Crystal record: La3O4Cl (P4/mmm)

This crystal was derived from La3O4At (P4/mmm; itself a constructed crystal) by replacing At by Cl.

We optimised the atoms and lattice with plane-wave r2SCAN in our DFT code, keeping the symmetry. We then ran the hybrid HSE06 (VASP) and the hybrid DD-PBE0+SOC (our DFT code) on the result. For comparison we relaxed it with PBEsol (our DFT code).

Computing times, on virtual CPUs of a shared AMD EPYC server
Method | k-points | One run
r2SCAN (our DFT code) | 7×7×3 | 30 s on 1 CPU
PBEsol (our DFT code) | 7×7×3 | 20 s on 1 CPU
HSE06 (VASP) | 4×4×2 | not given
DD-PBE0+SOC (our DFT code) | 4×4×2 | 2.8 min on 4 CPUs
One run is the wall time to compute the 8-atom cell from scratch, at fixed geometry with those k-points, plus any analysis of its bands, orbitals and charges, which differs between methods. One run of DD-PBE0+SOC (our DFT code) leaves out the run for its permittivity.

DD-PBE0 is a dielectric-dependent global hybrid on PBE, whose share of exact exchange is 1/ε∞. By the cell's electronic permittivity in r2SCAN, 1/ε∞ is 25.4%.

The crystal is tetragonal (P4/mmm). Its primitive cell in POSCAR format:
La3O4Cl
1.0
4.0833 0 0
0 4.0833 0
0 0 9.3557
O La Cl
4 3 1
Direct
0 0.5 0.1592
0 0.5 0.8408
0.5 0 0.1592
0.5 0 0.8408
0 0 0
0.5 0.5 0.2704
0.5 0.5 0.7296
0 0 0.5

Property | r2SCAN | HSE06 | PBEsol | DD-PBE0+SOC
Band gap (eV) | 3.27 | 3.93 | 2.82 | 4.66
Formation energy (eV/atom) | −3.563 | n/a | −3.322 | n/a
Volume per atom (Å³) | 19.50 | n/a | 18.87 | n/a
Harmonic-mean electron mass (m_e) | 0.644 | n/a | 0.592 | n/a
Mean electronic permittivity | 3.93 | n/a | 4.34 | n/a
Highest TO phonon at Γ (cm⁻¹) | 526 | n/a | 522 | n/a

In r2SCAN the gap is indirect; the valence edge is mainly O p; the conduction edge is mainly La s and La d.

At 0 K, r2SCAN finds it unstable, with imaginary vibration at the zone centre (down to 28i cm⁻¹).